Relaxed structures from a DFT study of Si on Ga's site at the perfect basal screw dislocation in GaN (P63mc)

They can include metastable forms and reference structures, such as a clean host or a free molecule. Learned potentials proposed many of the starting structures, and made any amorphous part.

The defect in the perfect supercell (Ga287N288Si, charge -1), relaxed in r2SCAN:
576
Lattice="16.5425 -15.5511 0 16.5425 15.5511 0 0 0 12.7345" pbc="T T T"
N 18.38 -13.772 0
Ga 14.698 -12.96 0
N 14.705 -11.014 0
N 20.205 -11.041 0
Ga 12.865 -10.371 0
Ga 18.381 -10.37 0
N 12.869 -8.421 0
N 18.38 -8.425 0
N 23.893 -8.421 0
Ga 9.191 -7.782 0
Ga 14.707 -7.784 0
Ga 20.218 -7.78 0
N 9.19 -5.828 0
N 14.706 -5.831 0
N 20.218 -5.829 0
N 25.732 -5.828 0
Ga 7.354 -5.191 0
Ga 12.868 -5.19 0
Ga 18.381 -5.188 0
Ga 23.893 -5.19 0
N 7.35 -3.235 0
N 12.866 -3.237 0
N 18.381 -3.236 0
N 23.895 -3.237 0
N 29.411 -3.236 0
Ga 3.656 -2.605 0
Ga 9.191 -2.599 0
Ga 14.705 -2.597 0
Ga 20.219 -2.597 0
Ga 25.732 -2.598 0
N 3.518 -0.595 0
N 9.181 -0.645 0
N 14.703 -0.644 0
N 20.219 -0.644 0
N 25.736 -0.645 0
N 31.25 -0.647 0
Si 1.838 -0.008 0
Ga 7.348 -0.003 0
Ga 12.865 -0.006 0
Ga 18.381 -0.005 0
Ga 23.896 -0.006 0
Ga 29.403 -0.005 0
N 7.348 1.947 0
N 12.865 1.948 0
N 18.381 1.949 0
N 23.896 1.948 0
N 29.411 1.946 0
Ga 3.682 2.566 0
Ga 9.191 2.587 0
Ga 14.704 2.586 0
Ga 20.219 2.587 0
Ga 25.733 2.586 0
N 9.188 4.539 0
N 14.703 4.54 0
N 20.219 4.541 0
N 25.734 4.54 0
Ga 7.352 5.179 0
Ga 12.866 5.179 0
Ga 18.381 5.178 0
Ga 23.895 5.178 0
N 12.866 7.134 0
N 18.381 7.134 0
N 23.895 7.133 0
Ga 9.189 7.769 0
Ga 14.704 7.772 0
Ga 20.221 7.766 0
N 14.707 9.731 0
N 20.22 9.723 0
Ga 18.381 10.34 0
Ga 12.864 10.36 0
N 18.38 12.297 0
Ga 14.7 12.95 0
N 0.999 -0.594 1.457
N 15.627 -13.607 1.588
Ga 17.458 -12.986 1.598
N 11.949 -11.013 1.592
N 17.469 -11.041 1.581
Ga 15.626 -10.379 1.59
Ga 21.135 -10.379 1.591
N 10.111 -8.42 1.591
N 15.628 -8.428 1.591
N 21.135 -8.428 1.589
Ga 11.948 -7.781 1.592
Ga 17.462 -7.78 1.592
Ga 22.974 -7.783 1.591
N 6.431 -5.823 1.592
N 11.948 -5.828 1.592
N 17.462 -5.829 1.591
N 22.974 -5.83 1.592
Ga 10.111 -5.19 1.592
Ga 15.624 -5.189 1.591
Ga 21.137 -5.189 1.592
Ga 26.65 -5.19 1.592
N 4.586 -3.22 1.583
N 10.108 -3.236 1.591
N 15.623 -3.237 1.591
N 21.138 -3.237 1.592
N 26.653 -3.237 1.591
Ga 6.432 -2.599 1.588
Ga 11.948 -2.598 1.591
Ga 17.462 -2.597 1.592
Ga 22.976 -2.597 1.592
Ga 28.489 -2.599 1.592
N 6.402 -0.643 1.578
N 11.943 -0.645 1.591
N 17.461 -0.644 1.592
N 22.978 -0.644 1.592
N 28.495 -0.645 1.592
Ga 4.576 0.002 1.601
Ga 10.107 -0.006 1.591
Ga 15.623 -0.005 1.592
Ga 21.139 -0.005 1.592
Ga 26.653 -0.006 1.592
Ga 32.168 0.002 1.572
N 4.589 1.944 1.591
N 10.107 1.947 1.591
N 15.623 1.948 1.592
N 21.139 1.948 1.592
N 26.654 1.947 1.591
Ga 6.436 2.588 1.591
Ga 11.947 2.586 1.592
Ga 17.461 2.587 1.592
Ga 22.977 2.586 1.592
Ga 28.489 2.587 1.592
N 6.429 4.537 1.591
N 11.946 4.54 1.592
N 17.461 4.542 1.592
N 22.977 4.54 1.592
Ga 10.108 5.178 1.592
Ga 15.622 5.178 1.592
Ga 21.138 5.178 1.592
Ga 26.652 5.178 1.592
N 10.108 7.131 1.592
N 15.622 7.133 1.591
N 21.138 7.133 1.592
Ga 11.946 7.769 1.592
Ga 17.46 7.766 1.593
Ga 22.976 7.771 1.592
N 11.947 9.724 1.592
N 17.461 9.724 1.593
Ga 15.625 10.364 1.592
Ga 21.137 10.364 1.589
N 15.636 12.331 1.589
Ga 17.471 12.946 1.575
N 18.382 -13.608 3.181
Ga 14.704 -12.963 3.186
N 14.709 -11.014 3.182
N 20.218 -11.015 3.184
Ga 12.867 -10.372 3.183
Ga 18.381 -10.379 3.181
N 12.868 -8.421 3.183
N 18.379 -8.428 3.18
N 23.893 -8.421 3.183
Ga 9.192 -7.782 3.184
Ga 14.706 -7.782 3.183
Ga 20.217 -7.784 3.182
N 9.19 -5.827 3.183
N 14.706 -5.83 3.183
N 20.218 -5.831 3.183
N 25.732 -5.828 3.184
Ga 7.353 -5.19 3.184
Ga 12.867 -5.19 3.184
Ga 18.381 -5.189 3.184
Ga 23.894 -5.19 3.183
N 7.347 -3.234 3.18
N 12.866 -3.237 3.183
N 18.381 -3.236 3.183
N 23.896 -3.237 3.183
N 29.415 -3.234 3.182
Ga 3.678 -2.601 3.187
Ga 9.189 -2.599 3.182
Ga 14.704 -2.597 3.184
Ga 20.219 -2.597 3.184
Ga 25.733 -2.598 3.184
N 3.674 -0.647 3.184
N 9.178 -0.645 3.179
N 14.703 -0.644 3.184
N 20.219 -0.644 3.184
N 25.737 -0.645 3.184
N 31.276 -0.643 3.167
Ga 1.854 0.002 3.176
Ga 7.342 -0.007 3.179
Ga 12.865 -0.006 3.183
Ga 18.381 -0.005 3.184
Ga 23.896 -0.006 3.184
Ga 29.419 -0.006 3.179
N 7.347 1.945 3.181
N 12.865 1.948 3.183
N 18.381 1.949 3.184
N 23.897 1.948 3.183
N 29.415 1.945 3.182
Ga 3.679 2.591 3.189
Ga 9.189 2.585 3.183
Ga 14.704 2.586 3.184
Ga 20.219 2.586 3.184
Ga 25.734 2.586 3.184
N 9.187 4.538 3.183
N 14.703 4.54 3.184
N 20.219 4.541 3.184
N 25.734 4.539 3.184
Ga 7.351 5.179 3.184
Ga 12.866 5.178 3.184
Ga 18.381 5.178 3.184
Ga 23.896 5.178 3.184
N 12.866 7.132 3.183
N 18.381 7.134 3.184
N 23.896 7.132 3.183
Ga 9.189 7.77 3.183
Ga 14.703 7.77 3.183
Ga 20.219 7.771 3.183
N 14.706 9.728 3.182
N 20.217 9.731 3.182
Ga 12.865 10.361 3.183
Ga 18.379 10.364 3.182
N 18.376 12.331 3.173
Ga 14.708 12.951 3.184
N 15.625 -13.604 4.774
Ga 17.46 -12.963 4.778
N 11.951 -11.013 4.775
N 17.463 -11.015 4.774
Ga 15.624 -10.372 4.776
Ga 21.139 -10.371 4.777
N 10.111 -8.42 4.775
N 15.624 -8.421 4.775
N 21.136 -8.421 4.775
Ga 11.949 -7.781 4.775
Ga 17.462 -7.782 4.774
Ga 22.975 -7.78 4.775
N 6.433 -5.827 4.775
N 11.948 -5.828 4.775
N 17.462 -5.83 4.775
N 22.975 -5.828 4.776
Ga 10.11 -5.19 4.775
Ga 15.624 -5.189 4.775
Ga 21.137 -5.189 4.775
Ga 26.651 -5.19 4.775
N 4.593 -3.236 4.774
N 10.107 -3.236 4.774
N 15.623 -3.237 4.775
N 21.138 -3.237 4.775
N 26.655 -3.236 4.774
Ga 6.434 -2.6 4.776
Ga 11.947 -2.598 4.775
Ga 17.461 -2.597 4.775
Ga 22.976 -2.597 4.775
Ga 28.492 -2.599 4.775
N 0.923 -0.643 4.754
N 6.429 -0.646 4.774
N 11.942 -0.644 4.774
N 17.461 -0.644 4.776
N 22.978 -0.644 4.776
N 28.503 -0.645 4.772
Ga 4.597 -0.006 4.78
Ga 10.104 -0.007 4.773
Ga 15.622 -0.005 4.776
Ga 21.139 -0.005 4.776
Ga 26.658 -0.006 4.774
Ga 32.169 -0.002 4.774
N 4.593 1.945 4.775
N 10.106 1.946 4.774
N 15.622 1.948 4.775
N 21.139 1.948 4.776
N 26.656 1.946 4.774
Ga 6.434 2.587 4.776
Ga 11.946 2.585 4.775
Ga 17.461 2.587 4.776
Ga 22.977 2.586 4.776
Ga 28.492 2.586 4.775
N 6.432 4.538 4.775
N 11.945 4.539 4.775
N 17.461 4.541 4.776
N 22.977 4.54 4.776
Ga 10.108 5.178 4.775
Ga 15.623 5.178 4.775
Ga 21.138 5.178 4.775
Ga 26.653 5.177 4.775
N 10.108 7.131 4.775
N 15.623 7.134 4.775
N 21.138 7.134 4.774
Ga 11.946 7.769 4.775
Ga 17.462 7.771 4.775
Ga 22.977 7.769 4.775
N 11.948 9.724 4.775
N 17.463 9.729 4.774
Ga 15.622 10.36 4.776
Ga 21.139 10.359 4.776
N 15.624 12.316 4.775
Ga 17.459 12.951 4.775
N 18.38 -13.608 6.367
Ga 14.704 -12.962 6.367
N 14.707 -11.012 6.367
N 20.218 -11.013 6.367
Ga 12.867 -10.372 6.367
Ga 18.381 -10.371 6.367
N 12.868 -8.421 6.367
N 18.38 -8.421 6.367
N 23.893 -8.42 6.367
Ga 9.192 -7.782 6.367
Ga 14.705 -7.78 6.367
Ga 20.218 -7.78 6.367
N 9.191 -5.828 6.367
N 14.705 -5.828 6.367
N 20.218 -5.829 6.367
N 25.733 -5.828 6.367
Ga 7.354 -5.192 6.367
Ga 12.867 -5.189 6.367
Ga 18.38 -5.189 6.367
Ga 23.895 -5.189 6.367
N 7.35 -3.237 6.367
N 12.865 -3.236 6.367
N 18.38 -3.237 6.367
N 23.897 -3.236 6.367
N 29.411 -3.236 6.367
Ga 3.676 -2.6 6.367
Ga 9.191 -2.599 6.367
Ga 14.704 -2.598 6.367
Ga 20.219 -2.597 6.367
Ga 25.735 -2.598 6.367
N 3.673 -0.646 6.367
N 9.187 -0.645 6.367
N 14.701 -0.644 6.367
N 20.219 -0.644 6.367
N 25.741 -0.644 6.367
N 31.257 -0.645 6.367
Ga 1.839 -0.007 6.367
Ga 7.352 -0.007 6.367
Ga 12.863 -0.006 6.367
Ga 18.381 -0.005 6.367
Ga 23.899 -0.006 6.367
Ga 29.414 -0.005 6.367
N 7.35 1.946 6.367
N 12.864 1.947 6.367
N 18.381 1.949 6.367
N 23.898 1.948 6.367
N 29.412 1.946 6.367
Ga 3.676 2.588 6.367
Ga 9.19 2.586 6.367
Ga 14.703 2.586 6.367
Ga 20.219 2.587 6.367
Ga 25.735 2.585 6.367
N 9.189 4.538 6.367
N 14.703 4.541 6.367
N 20.219 4.542 6.367
N 25.735 4.539 6.367
Ga 7.353 5.179 6.367
Ga 12.865 5.177 6.367
Ga 18.38 5.179 6.367
Ga 23.896 5.177 6.367
N 12.865 7.132 6.367
N 18.38 7.134 6.367
N 23.896 7.131 6.367
Ga 9.19 7.77 6.367
Ga 14.703 7.769 6.367
Ga 20.219 7.769 6.367
N 14.705 9.724 6.367
N 20.218 9.725 6.367
Ga 12.865 10.36 6.367
Ga 18.381 10.361 6.367
N 18.379 12.319 6.367
Ga 14.704 12.951 6.367
N 15.625 -13.604 7.959
Ga 17.46 -12.963 7.956
N 11.951 -11.013 7.96
N 17.463 -11.015 7.961
Ga 15.624 -10.372 7.959
Ga 21.139 -10.371 7.958
N 10.111 -8.42 7.959
N 15.624 -8.421 7.959
N 21.136 -8.421 7.959
Ga 11.949 -7.781 7.959
Ga 17.462 -7.782 7.96
Ga 22.975 -7.78 7.959
N 6.433 -5.827 7.96
N 11.948 -5.828 7.959
N 17.462 -5.83 7.96
N 22.975 -5.828 7.959
Ga 10.11 -5.19 7.959
Ga 15.624 -5.189 7.959
Ga 21.137 -5.189 7.959
Ga 26.651 -5.19 7.959
N 4.593 -3.236 7.96
N 10.107 -3.236 7.96
N 15.623 -3.237 7.959
N 21.138 -3.237 7.959
N 26.655 -3.236 7.96
Ga 6.434 -2.6 7.958
Ga 11.947 -2.598 7.959
Ga 17.461 -2.597 7.959
Ga 22.976 -2.597 7.959
Ga 28.492 -2.599 7.96
N 0.923 -0.643 7.981
N 6.429 -0.646 7.96
N 11.942 -0.644 7.96
N 17.461 -0.644 7.959
N 22.978 -0.644 7.958
N 28.503 -0.645 7.963
Ga 4.597 -0.006 7.954
Ga 10.104 -0.007 7.961
Ga 15.622 -0.005 7.959
Ga 21.139 -0.005 7.958
Ga 26.658 -0.006 7.961
Ga 32.169 -0.002 7.96
N 4.593 1.945 7.959
N 10.106 1.946 7.96
N 15.622 1.948 7.959
N 21.139 1.948 7.958
N 26.656 1.946 7.96
Ga 6.434 2.587 7.958
Ga 11.946 2.585 7.959
Ga 17.461 2.587 7.959
Ga 22.977 2.586 7.959
Ga 28.492 2.586 7.959
N 6.432 4.538 7.959
N 11.945 4.539 7.96
N 17.461 4.541 7.959
N 22.977 4.54 7.959
Ga 10.108 5.178 7.959
Ga 15.623 5.178 7.959
Ga 21.138 5.178 7.959
Ga 26.653 5.177 7.959
N 10.108 7.131 7.959
N 15.623 7.134 7.96
N 21.138 7.134 7.96
Ga 11.946 7.769 7.959
Ga 17.462 7.771 7.959
Ga 22.977 7.769 7.959
N 11.948 9.724 7.96
N 17.463 9.729 7.961
Ga 15.622 10.36 7.958
Ga 21.139 10.359 7.958
N 15.624 12.316 7.959
Ga 17.459 12.951 7.96
Ga 14.704 -12.963 9.548
Ga 3.678 -2.601 9.547
Ga 3.679 2.591 9.545
N 18.382 -13.608 9.553
N 14.709 -11.014 9.553
N 20.218 -11.015 9.55
Ga 12.867 -10.372 9.552
Ga 18.381 -10.379 9.553
N 12.868 -8.421 9.551
N 18.379 -8.428 9.553
N 23.893 -8.421 9.551
Ga 9.192 -7.782 9.551
Ga 14.706 -7.782 9.552
Ga 20.217 -7.784 9.552
N 9.19 -5.827 9.551
N 14.706 -5.83 9.552
N 20.218 -5.831 9.552
N 25.732 -5.828 9.551
Ga 7.353 -5.19 9.551
Ga 12.867 -5.19 9.551
Ga 18.381 -5.189 9.551
Ga 23.894 -5.19 9.551
N 7.347 -3.234 9.554
N 12.866 -3.237 9.551
N 18.381 -3.236 9.551
N 23.896 -3.237 9.551
N 29.415 -3.234 9.553
Ga 9.189 -2.599 9.552
Ga 14.704 -2.597 9.551
Ga 20.219 -2.597 9.55
Ga 25.733 -2.598 9.551
N 3.674 -0.647 9.551
N 9.178 -0.645 9.556
N 14.703 -0.644 9.551
N 20.219 -0.644 9.551
N 25.737 -0.645 9.55
N 31.277 -0.643 9.568
Ga 1.854 0.002 9.558
Ga 7.342 -0.007 9.555
Ga 12.865 -0.006 9.551
Ga 18.381 -0.005 9.55
Ga 23.896 -0.006 9.55
Ga 29.419 -0.006 9.556
N 7.347 1.945 9.553
N 12.865 1.948 9.551
N 18.381 1.949 9.55
N 23.897 1.948 9.55
N 29.415 1.945 9.552
Ga 9.189 2.585 9.551
Ga 14.704 2.586 9.55
Ga 20.219 2.586 9.55
Ga 25.734 2.586 9.55
N 9.187 4.538 9.552
N 14.703 4.54 9.551
N 20.219 4.541 9.551
N 25.734 4.539 9.551
Ga 7.351 5.179 9.551
Ga 12.866 5.178 9.551
Ga 18.381 5.178 9.55
Ga 23.896 5.178 9.551
N 12.866 7.132 9.551
N 18.381 7.134 9.55
N 23.896 7.132 9.551
Ga 9.189 7.77 9.551
Ga 14.704 7.77 9.551
Ga 20.219 7.771 9.551
N 14.706 9.728 9.553
N 20.217 9.731 9.553
Ga 12.865 10.361 9.551
Ga 18.379 10.364 9.553
N 18.376 12.331 9.561
Ga 14.708 12.951 9.55
N 15.627 -13.607 11.146
Ga 17.458 -12.986 11.136
N 11.949 -11.013 11.143
Ga 15.626 -10.379 11.144
Ga 21.135 -10.379 11.144
N 10.111 -8.42 11.143
N 15.628 -8.428 11.143
N 21.135 -8.428 11.145
Ga 11.948 -7.781 11.143
Ga 17.462 -7.78 11.142
Ga 22.974 -7.783 11.143
N 6.431 -5.823 11.143
N 11.948 -5.828 11.143
N 17.462 -5.83 11.143
N 22.974 -5.83 11.143
Ga 10.111 -5.19 11.143
Ga 15.624 -5.189 11.143
Ga 21.137 -5.189 11.142
Ga 26.65 -5.19 11.143
N 10.108 -3.236 11.143
N 15.623 -3.236 11.143
N 21.138 -3.237 11.142
N 26.653 -3.237 11.143
Ga 6.432 -2.599 11.146
Ga 11.948 -2.598 11.143
Ga 17.462 -2.597 11.142
Ga 22.976 -2.597 11.143
Ga 28.489 -2.599 11.142
N 11.943 -0.645 11.143
N 17.461 -0.644 11.143
N 22.978 -0.644 11.143
N 28.495 -0.645 11.143
Ga 4.576 0.002 11.133
Ga 10.107 -0.006 11.143
Ga 15.623 -0.005 11.143
Ga 21.139 -0.005 11.143
Ga 26.653 -0.006 11.142
N 4.589 1.944 11.143
N 10.107 1.947 11.143
N 15.623 1.948 11.142
N 21.139 1.948 11.142
N 26.654 1.947 11.142
Ga 6.436 2.588 11.143
Ga 11.947 2.586 11.143
Ga 17.461 2.587 11.142
Ga 22.977 2.586 11.142
Ga 28.489 2.587 11.142
N 6.429 4.537 11.144
N 11.946 4.54 11.143
N 17.461 4.542 11.143
N 22.977 4.54 11.143
Ga 10.108 5.178 11.143
Ga 15.622 5.178 11.143
Ga 21.138 5.178 11.142
Ga 26.652 5.178 11.143
N 10.108 7.131 11.143
N 15.622 7.133 11.143
N 21.138 7.133 11.142
Ga 11.946 7.769 11.142
Ga 17.46 7.766 11.141
Ga 22.976 7.771 11.142
N 11.947 9.724 11.143
N 17.461 9.724 11.141
Ga 15.625 10.364 11.143
Ga 21.137 10.363 11.145
N 15.636 12.331 11.145
N 17.469 -11.041 11.154
N 4.586 -3.221 11.151
N 6.402 -0.643 11.156
Ga 32.168 0.002 11.163
Ga 17.471 12.946 11.159
N 0.999 -0.594 11.278
